Relaxed structures: amorphous SiO2/HfO2 with an oxide layer of 50% Al and 50% Th

Each slab has the added oxide between SiO2 below and HfO2 above. Learned potentials melted, quenched and relaxed it. DFT then relaxed only its middle, for up to 12 steps.

A slab (Al4Hf24O110Si24Th4), relaxed in r2SCAN:
166
Lattice="10.5 0 0 0 10.5 0 0 0 29" pbc="T T F"
O 6.418 1.572 5.299
O 6.151 4.342 5.325
O 4.098 6.416 5.3
O 1.29 6.825 5.344
O 9.166 7.465 5.444
O 8.534 3.008 5.472
O 7.341 9.453 5.606
O 0.769 2.7 5.871
Si 6.956 3.012 5.868
O 10.021 4.987 5.934
Si 5.498 5.743 5.932
O 6.619 6.899 5.876
O 4.811 10.078 5.864
Si 2.75 7.057 6.039
Si 6.309 0.128 6.058
Si 10.364 6.546 6.074
Si 7.791 7.989 6.159
O 2.642 0.963 6.329
Si 9.867 3.431 6.279
O 2.774 8.665 6.27
Si 3.431 10.082 6.693
Si 2.055 2.389 6.827
O 3.116 3.634 6.847
O 5.06 5.32 7.439
O 2.64 6.227 7.433
O 6.863 2.955 7.501
O 6.517 0.387 7.643
O 10.346 6.828 7.685
Si 3.524 4.917 7.792
O 8.091 8.083 7.766
O 9.66 3.035 7.854
O 3.594 10.123 8.299
O 1.585 2.335 8.385
Si 6.589 1.735 8.528
Si 9.029 7.041 8.605
O 8.13 5.674 8.779
Si 0.23 2.813 9.02
O 5.123 1.58 9.299
O 3.487 4.715 9.349
Si 4.213 0.244 9.677
O 7.666 1.785 9.731
O 0.68 4.119 9.839
O 10.308 1.627 10.011
O 9.594 7.391 10.096
Si 7.115 5.978 10.222
O 6.791 7.582 10.348
O 5.057 9.54 10.411
O 5.718 5.127 10.643
O 3.041 0.632 10.7
Si 4.026 5.236 10.758
Si 6.318 8.931 11.24
Si 7.529 1.359 11.315
O 3.793 6.718 11.316
O 7.316 10.242 11.321
Si 1.257 4.293 11.355
O 8.195 5.61 11.424
Si 9.601 6.505 11.468
Si 10.416 1.675 11.593
O 2.888 4.343 11.617
O 0.404 5.608 11.707
O 2.019 8.541 11.663
Al 2.236 10.228 11.924
O 6.609 2.429 12.056
O 8.926 1.615 12.188
O 0.675 3.004 12.18
O 0.654 0.431 12.26
Si 2.828 7.427 12.456
O 9.577 7.451 12.748
O 6.152 8.436 12.757
O 2.113 6.288 13.381
O 2.896 0.17 13.55
Th 6.258 3.951 13.669
O 3.694 8.158 13.658
O 4.697 2.356 13.76
O 5.12 5.89 13.943
Si 10.042 8.22 14.062
O 9.072 9.54 14.088
Al 5.509 7.643 14.179
O 0.981 8.95 14.2
Si 3.59 1.409 14.339
Th 0.12 0.817 14.693
O 2.315 2.334 14.857
O 7.789 4.781 14.97
Th 3.121 5.963 15.285
O 9.649 7.36 15.423
O 6.998 7.608 15.374
Hf 2.784 9.297 15.433
O 4.056 0.599 15.677
O 8.812 0.832 15.838
O 4.454 7.836 15.781
Hf 7.948 9.553 15.801
O 4.48 4.045 15.978
Al 8.007 6.196 15.969
O 1.363 10.497 16.188
Al 2.959 3.119 16.281
O 1.857 7.633 16.306
O 6.157 10.008 16.363
O 1.664 4.277 16.573
O 6.703 5.835 17.44
O 9.232 5.937 17.469
Hf 0.136 7.699 17.451
O 8.773 8.861 17.492
Hf 5.115 0.696 17.64
O 3.663 2.368 17.695
O 9.427 2.88 17.696
O 3.675 9.591 17.681
O 4.024 5.877 17.791
Th 5.378 7.896 17.828
O 6.387 2.318 17.959
Hf 5.419 4.22 18.007
Hf 0.15 4.393 18
O 1.064 6.256 18.516
O 0.953 8.904 18.697
O 6.33 9.998 18.809
Hf 8.169 2.584 19.157
O 1.605 3.99 19.345
Hf 8.034 5.994 19.303
O 6.886 4.279 19.445
Hf 2.8 5.829 19.376
Hf 8.119 9.358 19.395
Hf 2.557 9.661 19.381
O 1.491 0.859 19.482
Hf 2.696 2.317 19.483
O 6.821 7.578 19.527
O 8.865 0.733 19.734
O 4.174 4.199 19.743
O 3.724 7.71 19.732
O 4.137 0.77 19.754
O 9.405 4.319 19.792
O 9.333 7.63 19.808
O 2.911 2.462 21.466
O 8.161 2.462 21.469
O 2.911 5.965 21.466
O 8.161 5.963 21.468
O 2.912 9.462 21.465
O 8.161 9.461 21.468
O 0.188 2.459 21.668
O 5.44 2.462 21.664
O 0.189 5.959 21.666
O 5.44 5.961 21.663
O 0.189 9.46 21.665
O 5.439 9.462 21.662
Hf 4.328 4.212 21.949
Hf 4.327 7.711 21.948
Hf 4.328 0.713 21.95
Hf 9.578 0.708 21.953
Hf 9.577 4.209 21.954
Hf 9.576 7.709 21.953
Hf 1.664 2.459 23.053
Hf 6.913 2.46 23.053
Hf 1.664 5.958 23.053
Hf 6.914 5.96 23.053
Hf 1.665 9.458 23.052
Hf 6.912 9.461 23.052
O 2.961 0.711 23.422
O 8.21 0.71 23.426
O 2.959 4.211 23.421
O 8.209 4.212 23.427
O 2.961 7.712 23.424
O 8.21 7.712 23.428
O 0.519 0.708 23.478
O 5.768 0.712 23.475
O 0.519 4.209 23.481
O 5.768 4.212 23.477
O 0.52 7.709 23.478
O 5.769 7.712 23.475

A slab (Al4Hf24O110Si24Th4), relaxed in r2SCAN:
166
Lattice="10.5 0 0 0 10.5 0 0 0 29" pbc="T T F"
O 5.259 4.156 5.229
O 2.559 4.74 5.16
O 4.433 6.752 5.173
O 10.474 4.151 5.497
Si 4.066 5.213 5.607
O 2.59 8.597 5.606
O 5.955 1.586 5.714
O 5.133 9.379 5.669
O 7.864 3.404 5.907
O 10.284 9.016 5.884
Si 4.122 8.143 6.012
Si 6.244 3.152 6.094
Si 1.242 4.993 6.111
O 0.971 6.608 6.143
O 7.634 10.082 6.17
Si 6.064 0.06 6.328
Si 1.165 8.214 6.314
Si 9.262 3.897 6.571
Si 8.955 9.348 6.81
O 3.843 5.244 7.206
O 9.126 5.378 7.213
O 8.441 7.936 7.384
O 5.896 3.523 7.64
O 4.256 7.725 7.611
O 1.379 4.453 7.663
O 5.434 0.229 7.827
O 9.848 2.943 7.786
O 1.408 8.662 7.847
O 6.817 6.023 7.987
O 9.446 10.3 8.024
Si 8.358 6.497 8.063
Si 3.867 6.323 8.4
O 7.576 1.686 8.662
Si 6.134 4.733 8.701
Si 0.545 3.571 8.76
Si 6.265 0.775 9.138
O 2.454 6.48 9.099
Si 8.656 0.562 9.238
Si 1.616 7.846 9.215
O 1.282 2.302 9.402
O 4.863 5.549 9.416
O 8.648 6.406 9.65
O 7.339 10.176 9.806
O 0.087 4.654 9.887
O 6.982 4.164 9.964
O 0.321 7.419 10.024
O 5.19 1.448 10.139
O 2.498 8.745 10.179
O 9.717 1.046 10.369
Si 10.018 6.074 10.436
Si 0.707 1.623 10.779
O 3.533 3.403 11.202
O 1.649 0.383 11.255
Si 4.714 2.357 11.416
Si 6.949 4.262 11.6
Si 2.336 9.482 11.566
O 0.83 2.732 11.913
O 6.238 5.663 12.021
O 9.966 6.066 12.041
O 3.952 9.339 11.989
O 6.033 3.013 12.081
O 8.39 4.093 12.325
O 4.029 1.391 12.547
Al 2.293 3.551 12.469
Th 4.52 6.58 12.918
O 1.626 8.8 12.857
O 2.725 5.28 12.971
Si 4.418 10.455 13.087
Si 9.391 5.065 13.209
O 5.98 10.391 13.253
O 0.083 4.439 14.102
O 2.368 3.092 14.162
O 6.708 8.209 14.237
O 8.512 5.827 14.326
O 3.399 10.067 14.328
Si 2.251 8.796 14.398
Si 6.942 9.798 14.421
O 8.395 10.442 14.368
O 2.957 7.36 14.602
O 5.538 5.86 14.716
Al 7.152 6.67 14.902
Hf 2.014 5.116 15.016
O 1.213 9.35 15.485
Th 1.842 1.428 15.601
O 6.344 10.487 15.82
O 10.202 1.826 15.975
O 4.018 1.899 16.05
O 0.617 6.152 16.07
Hf 8.451 0.916 16.173
O 3.651 5.045 16.267
O 7.735 2.763 16.415
O 1.618 3.664 16.504
Al 5.368 5.604 16.584
O 7.013 6.478 16.612
Al 4.886 0.489 16.685
Th 9.83 4.268 16.705
O 8.553 9.011 16.838
O 3.858 9.607 17.009
Th 0.108 8.179 17.359
Hf 3.532 3.383 17.531
O 5.556 4.123 17.653
O 2.284 1.709 17.977
O 9.112 6.574 18.049
O 5.428 1.369 18.146
O 5.09 6.679 18.054
O 8.439 1.063 18.17
Hf 7.363 7.901 18.217
O 2.078 7.309 18.311
Hf 7.048 2.73 18.49
Hf 3.866 8.283 18.485
O 8.68 3.93 18.622
O 0.508 9.975 18.793
O 0.477 4.777 18.855
O 5.832 9.106 18.92
O 3.413 4.458 19.261
O 8.604 8.87 19.464
Hf 1.927 0.702 19.679
Hf 5.318 5.378 19.739
Hf 1.902 5.849 19.747
Hf 9.135 0.202 19.795
Hf 9.121 5.547 19.767
O 3.408 9.711 19.795
Hf 5.242 0.322 19.896
O 7.177 6.551 19.944
O 6.513 3.876 20.031
O 7.14 1.259 20.247
O 0.176 1.525 20.335
O 3.72 1.642 20.326
O 3.762 6.848 20.304
O 0.158 6.8 20.35
O 1.915 0.351 21.934
O 5.413 0.351 21.934
O 8.916 0.351 21.934
O 1.913 5.602 21.933
O 5.415 5.602 21.933
O 8.916 5.602 21.931
O 1.915 2.876 22.126
O 5.415 2.877 22.128
O 8.912 2.877 22.126
O 1.914 8.128 22.124
O 5.414 8.128 22.128
O 8.914 8.127 22.126
Hf 0.163 1.762 22.416
Hf 3.664 1.762 22.417
Hf 7.163 1.762 22.417
Hf 0.163 7.012 22.415
Hf 3.663 7.013 22.415
Hf 7.163 7.013 22.415
Hf 1.915 4.348 23.515
Hf 5.415 4.348 23.516
Hf 8.914 4.349 23.516
Hf 1.914 9.598 23.517
Hf 5.415 9.598 23.517
Hf 8.915 9.598 23.517
O 0.165 0.393 23.891
O 3.664 0.392 23.892
O 7.164 0.391 23.891
O 0.163 3.201 23.939
O 3.664 3.201 23.942
O 7.163 3.2 23.944
O 0.163 5.643 23.889
O 3.663 5.642 23.889
O 7.166 5.642 23.889
O 0.164 8.45 23.94
O 7.165 8.45 23.943
O 3.663 8.45 23.941

A slab (Al4Hf24O110Si24Th4), relaxed in r2SCAN:
166
Lattice="10.5 0 0 0 10.5 0 0 0 29" pbc="T T F"
O 8.712 0.802 5.278
O 3.571 0.845 5.445
O 0.924 1.578 5.393
O 3.072 6.178 5.434
O 9.361 3.34 5.52
O 2.744 3.464 5.534
O 8.337 8.736 5.72
O 6.132 10.405 5.676
O 0.664 5.128 5.841
Si 9.87 1.815 5.858
O 8.807 6.131 5.93
O 4.128 8.732 5.904
Si 2.43 1.911 5.962
Si 7.721 10.218 6.022
Si 2.249 4.91 6.082
Si 4.583 10.281 6.203
Si 9.651 4.77 6.264
Si 3.612 7.319 6.49
Si 8.448 7.494 6.76
O 4.711 6.505 7.368
O 9.931 1.533 7.462
O 7.008 7.413 7.454
O 2.352 7.602 7.5
O 2.51 1.845 7.589
O 7.852 10.403 7.634
O 2.392 4.998 7.707
O 4.439 0.126 7.806
O 9.295 4.494 7.837
O 9.434 7.773 8.038
O 7.606 2.42 8.13
O 6.715 4.896 8.218
Si 6.062 6.389 8.229
Si 8.604 1.15 8.315
Si 2.115 6.365 8.539
Si 3.667 1.329 8.608
Si 7.96 3.932 8.589
O 4.771 2.489 8.984
O 0.65 6.35 9.233
Si 9.872 7.301 9.477
O 5.932 6.979 9.726
O 9.034 0.671 9.796
O 3.06 6.79 9.819
O 2.95 0.664 9.875
O 8.482 3.705 10.137
O 8.697 6.487 10.248
O 10.094 8.653 10.289
Si 4.539 3.198 10.463
O 5.136 4.696 10.489
O 2.971 3.409 10.831
Si 9.693 10.114 10.853
Si 5.536 6.14 11.027
O 0.66 0.147 11.224
Si 2.265 0.113 11.233
O 0.485 3.036 11.296
Si 2.957 7.453 11.322
Si 9.418 3.413 11.446
O 2.859 9.098 11.432
O 5.31 2.369 11.598
Si 8.458 6.2 11.821
O 4.452 6.955 11.928
Si 1.963 2.88 12.002
O 6.835 5.91 12.041
O 1.771 6.773 12.125
O 8.724 10.01 12.117
O 9.374 4.879 12.212
O 2.486 1.336 12.316
O 8.721 2.393 12.446
O 9.03 7.212 12.878
O 6.568 8.744 13.121
O 2.015 3.744 13.37
Si 7.794 9.712 13.449
Th 5.94 2.744 13.634
Th 0.435 6.311 13.822
O 7.295 0.763 13.883
Al 8.772 1.811 14.104
O 4.728 4.618 14.196
Th 5.737 7.08 14.363
O 0.876 8.462 14.528
O 8.759 9.274 14.657
O 7.891 3.19 14.812
O 3.657 7.408 14.773
O 10.061 1.164 15.038
O 4.331 2.222 15.059
Al 10.313 9.872 15.079
O 3.264 10.389 15.14
Hf 3.053 3.985 15.183
O 9.564 5.507 15.502
O 1.712 5.379 15.576
Hf 2.542 8.659 15.78
O 6.199 8.493 15.909
Si 3.357 1.255 15.963
O 2.019 2.206 16.026
Al 8.239 4.462 15.954
O 6.762 5.462 16.068
O 0.887 9.962 16.486
O 3.793 4.236 17.238
O 9.129 3.613 17.329
O 4.035 1.244 17.448
O 1.744 7.524 17.429
Hf 0.199 1.755 17.508
Th 0.431 5.471 17.54
O 3.551 9.274 17.55
O 9.358 0.142 17.728
Hf 5.585 5.19 17.741
Hf 5.62 8.934 17.667
O 6.385 3.307 17.85
O 4.742 7.029 17.758
O 9.681 7.43 17.781
O 6.38 0.303 17.968
Hf 0.411 9.083 18.25
O 1.258 3.365 18.279
Al 5.632 1.829 18.443
O 1.384 0.662 18.661
O 7.213 5.526 18.936
O 7.169 8.638 18.953
Hf 3.165 7.353 19.092
Hf 3.193 0.075 19.169
Hf 8.069 0.131 19.23
Hf 8.144 3.54 19.211
Hf 3.01 3.88 19.167
O 2.029 5.646 19.234
Hf 8.42 7.11 19.286
O 9.584 2.016 19.445
O 4.516 5.252 19.637
O 9.64 5.363 19.632
O 1.906 8.889 19.604
O 7.038 1.885 19.709
O 4.257 1.982 19.671
O 4.525 8.974 19.727
O 9.553 9.012 19.776
O 3.24 0.185 21.329
O 8.492 0.179 21.328
O 3.24 3.672 21.32
O 8.495 3.691 21.32
O 3.246 7.162 21.326
O 8.498 7.19 21.318
O 0.518 0.181 21.534
O 5.764 0.183 21.523
O 0.517 3.684 21.522
O 5.769 3.681 21.508
O 0.525 7.184 21.518
O 5.771 7.178 21.509
Hf 4.649 1.933 21.81
Hf 9.906 1.934 21.812
Hf 4.649 5.428 21.804
Hf 9.905 5.436 21.805
Hf 4.657 8.927 21.807
Hf 9.905 8.931 21.817
Hf 1.99 0.179 22.918
Hf 7.237 0.183 22.908
Hf 1.989 3.68 22.909
Hf 7.234 3.686 22.9
Hf 1.989 7.176 22.911
Hf 7.239 7.181 22.9
O 0.838 1.934 23.342
O 3.279 1.933 23.286
O 6.087 1.939 23.333
O 8.525 1.94 23.274
O 0.836 5.434 23.338
O 3.279 5.419 23.28
O 6.084 5.432 23.329
O 8.526 5.44 23.271
O 0.841 8.926 23.348
O 3.281 8.923 23.274
O 6.09 8.929 23.332
O 8.529 8.932 23.284

A slab (Al4Hf24O110Si24Th4), relaxed in r2SCAN:
166
Lattice="10.5 0 0 0 10.5 0 0 0 29" pbc="T T F"
O 4.519 5.859 5.165
O 6.736 7.377 5.304
O 4.384 8.617 5.267
O 4.951 3.143 5.5
O 8.844 5.83 5.643
O 5.227 0.574 5.702
Si 5.155 7.275 5.688
O 8.979 3.137 5.841
O 2.621 10.382 5.954
O 0.638 4.596 6.099
Si 4.517 4.554 6.156
Si 8.043 7.101 6.239
Si 4.161 9.939 6.173
O 8.569 0.456 6.348
O 9.036 8.365 6.301
O 1.422 2.11 6.409
Si 9.541 4.578 6.358
Si 5.426 1.963 6.517
O 3.075 4.313 6.85
Si 8.461 1.982 6.863
Si 1.598 0.597 6.99
Si 1.624 3.633 6.963
O 6.899 2.22 7.082
Si 9.264 9.726 7.138
O 0.322 10.137 7.182
O 5.689 4.797 7.263
O 5.017 7.252 7.315
O 7.51 6.721 7.737
O 4.37 9.854 7.813
O 4.508 1.939 7.871
O 9.303 4.631 7.992
Si 6.006 6.187 8.036
O 9.339 2.092 8.245
O 2.257 0.732 8.468
O 1.1 3.578 8.516
O 8.564 9.489 8.605
Si 3.866 0.668 8.654
Si 10.008 3.449 8.877
O 5.748 5.895 9.587
O 4.202 0.605 10.207
Si 8.684 9.849 10.213
O 9.59 3.541 10.388
O 8.135 0.784 10.705
O 7.772 8.688 10.911
O 10.134 9.631 10.977
Si 5.356 6.245 11.102
O 5.363 7.867 11.24
O 3.762 5.941 11.394
Si 4.573 0.639 11.757
Si 9.783 3.98 11.902
O 9.766 5.602 11.947
Si 6.523 8.732 11.899
O 5.948 10.264 11.972
O 6.314 5.595 12.206
O 5.007 2.083 12.304
O 0.503 3.161 12.509
Si 10.262 9.467 12.605
O 3.504 0.003 12.728
Th 7.435 1.592 12.684
O 8.477 3.609 12.795
O 1.547 6.399 12.758
Si 3.148 6.455 12.799
O 9.798 7.947 13.04
Si 10.483 6.509 13.071
O 1.301 9.426 13.053
O 3.523 7.95 13.315
O 9.442 0.105 13.416
O 6.939 8.345 13.398
Si 2.788 9.376 13.616
O 3.856 5.573 13.95
Al 0.705 2.677 14.151
Th 7.357 5.232 14.197
Th 3.961 3.292 14.292
O 6.17 3.432 14.263
O 2.052 1.644 14.428
O 10.081 5.762 14.509
O 7.189 0.706 14.612
O 1.588 4.092 14.754
Si 6.778 8.487 15.042
O 9.843 2.3 15.188
O 2.956 9.484 15.214
O 6.318 6.918 15.349
Si 0.808 5.255 15.574
O 8.184 8.977 15.646
O 5.563 9.386 15.577
Hf 9.076 0.263 15.715
O 4.286 1.548 15.708
O 1.773 6.481 15.797
Th 3.952 6.905 16.081
O 0.558 10.285 16.121
Hf 2.374 0.703 16.167
Hf 6.019 0.84 16.34
O 7.821 4.381 16.348
O 4.135 4.589 16.331
Al 9.116 3.189 16.538
O 7.844 1.748 16.737
O 0.107 4.463 16.82
O 2.398 2.25 17.691
O 9.315 0.117 17.802
O 9.679 7.861 17.807
O 5.589 2.493 17.907
O 2.467 7.776 17.937
O 5.199 7.481 17.984
O 2.402 10.245 18.045
O 5.474 10.379 18.011
Hf 0.385 9.372 18.091
Hf 3.851 3.745 18.192
O 9.27 3.149 18.332
Hf 7.094 3.941 18.317
Al 0.428 4.101 18.692
O 2.243 4.859 18.682
Hf 4.016 9.065 18.678
O 7.647 5.725 18.929
O 5.322 4.981 18.951
Al 6.054 6.654 19.418
Hf 9.104 1.321 19.499
O 0.05 5.606 19.505
Hf 9.086 7.035 19.473
Hf 5.723 1.194 19.644
Hf 2.208 1.277 19.604
Hf 1.943 6.679 19.572
O 0.413 0.246 19.674
O 7.463 0.316 19.807
O 0.665 2.797 19.937
O 3.946 0.088 20.038
O 3.852 2.678 19.981
O 7.306 2.816 19.978
O 7.276 7.886 20.029
O 0.5 8.101 19.974
O 3.772 7.725 20.114
O 2.156 1.538 21.683
O 5.649 1.536 21.685
O 9.143 1.536 21.685
O 2.153 6.794 21.659
O 5.646 6.79 21.663
O 9.145 6.791 21.66
O 2.153 4.065 21.869
O 5.649 4.062 21.879
O 9.149 4.062 21.874
O 2.155 9.321 21.857
O 5.658 9.319 21.86
O 9.153 9.319 21.858
Hf 0.404 8.204 22.137
Hf 3.905 8.202 22.139
Hf 7.403 8.201 22.141
Hf 3.9 2.947 22.171
Hf 7.398 2.948 22.172
Hf 0.401 2.95 22.166
Hf 2.152 5.543 23.247
Hf 9.15 5.542 23.25
Hf 2.156 0.28 23.261
Hf 5.656 0.28 23.264
Hf 9.153 0.28 23.263
Hf 5.649 5.543 23.255
O 0.403 1.576 23.636
O 3.902 1.574 23.645
O 7.398 1.576 23.646
O 0.4 6.834 23.609
O 3.898 6.834 23.616
O 7.398 6.835 23.617
O 0.403 4.395 23.684
O 3.897 4.392 23.691
O 7.401 4.395 23.689
O 0.405 9.632 23.675
O 3.906 9.63 23.675
O 7.407 9.631 23.68

A slab (Al4Hf24O110Si24Th4), relaxed in r2SCAN:
166
Lattice="10.5 0 0 0 10.5 0 0 0 29" pbc="T T F"
O 10.41 6.859 5.246
O 7.79 6.24 5.255
O 4.939 6.402 5.307
O 6.233 4.165 5.481
O 9.533 4.225 5.586
O 2.525 7.428 5.63
O 0.733 9.463 5.617
O 2.498 0.951 5.795
Si 6.339 5.727 5.811
Si 9.263 5.832 5.838
O 10.414 1.648 5.902
O 7.831 2.153 5.877
O 5.089 1.95 6.039
Si 0.988 7.881 5.966
Si 1.001 0.464 6.243
Si 6.422 2.822 6.348
Si 9.294 2.764 6.311
Si 3.802 6.824 6.422
Si 3.625 1.691 6.707
O 2.949 3.075 7.194
O 6.349 5.993 7.417
O 4.55 7.909 7.388
O 3.467 5.588 7.456
O 9.305 6.053 7.462
O 0.857 7.606 7.568
O 0.977 0.293 7.849
O 1.061 4.887 7.805
O 3.947 0.714 7.941
O 9.174 3.035 7.935
O 6.599 3.22 7.935
O 7.126 8.416 7.892
Si 2.572 4.368 8.068
Si 5.906 7.375 8.123
Si 0.24 6.236 8.198
O 9.079 9.995 8.581
O 6.504 0.295 8.685
Si 7.905 3.385 8.912
Si 7.565 9.588 8.911
Si 0.04 10.469 9.136
Si 4.969 0.467 9.226
O 2.742 4.213 9.648
O 8.062 4.84 9.725
O 5.637 7.128 9.703
O 10.441 6.173 9.752
O 10.373 1.304 10.026
O 4.673 9.557 10.039
O 7.955 2.289 10.114
O 0.591 9.341 10.14
O 4.991 1.605 10.403
O 7.265 9.022 10.412
Si 9.445 5.175 10.557
Si 5.738 8.473 10.633
Si 9.374 2.186 10.917
O 9.991 3.702 10.928
Si 2.576 4.173 11.274
O 2.049 2.762 11.755
O 4.006 4.665 11.849
Si 0.519 9.281 11.787
Si 5.584 1.677 11.942
O 1.528 5.289 11.866
O 9.464 6.061 11.928
O 1.139 7.814 12.147
O 5.526 7.913 12.114
O 6.311 3.09 12.273
O 6.528 0.441 12.384
O 9.272 1.67 12.443
Si 0.532 6.377 12.44
O 9.486 9.241 12.351
O 1.342 10.47 12.445
Th 5.855 5.188 12.707
O 4.29 1.527 12.974
Th 1.056 1.895 13.531
Al 4.954 8.286 13.706
Th 8.255 10.405 13.718
O 7.839 5.45 14.026
O 3.798 9.494 14.035
O 0.267 6.218 14.066
Si 4.014 0.6 14.231
O 4.651 6.654 14.212
O 2.203 3.631 14.631
Al 9.095 6.495 14.655
O 6.295 8.825 14.687
O 10.152 0.283 14.921
O 10.002 3.372 14.863
O 5.592 4.25 14.916
O 2.592 0.908 14.984
O 8.517 8.03 15.24
Th 7.919 3.676 15.543
Hf 0.959 4.707 15.522
O 4.933 0.629 15.577
O 7.451 1.503 15.612
Hf 4.552 5.582 15.899
Si 7.044 8.163 15.959
O 1.545 8.728 15.99
O 2.557 5.983 16.133
O 9.45 5.681 16.176
Al 0.231 9.895 16.307
O 6.364 6.721 16.47
Hf 3.181 10.053 16.521
Al 2.069 7.413 17.051
Hf 6.295 0.808 17.195
O 6.943 9.229 17.187
O 1.467 0.292 17.398
O 9.533 9.417 17.423
O 0.763 4.299 17.523
O 3.564 8.222 17.526
O 4.886 4.897 17.783
O 8.15 4.17 17.886
O 4.535 10.486 17.933
O 5.633 2.402 18.111
Hf 9.809 5.895 18.154
O 0.851 7.01 18.199
Hf 6.553 5.94 18.521
O 7.929 1.095 18.574
O 8.275 7.13 18.687
Hf 8.379 9.345 18.966
O 2.633 2.207 19.218
O 10.36 2.159 19.345
Hf 4.542 3.484 19.321
O 5.437 7.184 19.322
Hf 4.624 8.978 19.337
Hf 1.25 0.546 19.356
Hf 8.452 2.842 19.391
Hf 1.288 3.712 19.356
O 2.961 4.721 19.834
O 9.915 4.676 19.831
O 6.421 9.789 19.809
O 6.401 4.411 19.878
O 2.839 9.912 19.896
O 10.034 10.042 19.901
O 1.183 3.378 21.503
O 4.681 3.377 21.503
O 8.182 3.377 21.505
O 1.18 8.627 21.505
O 4.683 8.628 21.507
O 8.182 8.628 21.507
O 1.183 0.653 21.699
O 4.685 0.652 21.699
O 8.182 0.651 21.704
O 1.186 5.903 21.697
O 4.682 5.902 21.7
O 8.183 5.901 21.703
Hf 2.933 4.788 21.988
Hf 6.431 4.789 21.988
Hf 9.934 4.789 21.988
Hf 2.933 10.04 21.988
Hf 6.433 10.038 21.993
Hf 9.933 10.038 21.991
Hf 1.184 2.125 23.087
Hf 4.684 2.123 23.087
Hf 8.183 2.124 23.088
Hf 1.185 7.373 23.087
Hf 4.682 7.373 23.089
Hf 8.184 7.373 23.089
O 2.934 0.977 23.513
O 6.432 0.976 23.518
O 9.934 0.976 23.514
O 2.933 3.417 23.46
O 6.429 3.416 23.459
O 9.934 3.415 23.458
O 2.934 6.226 23.516
O 6.431 6.227 23.513
O 9.936 6.223 23.512
O 2.929 8.667 23.459
O 6.432 8.666 23.464
O 9.933 8.663 23.461
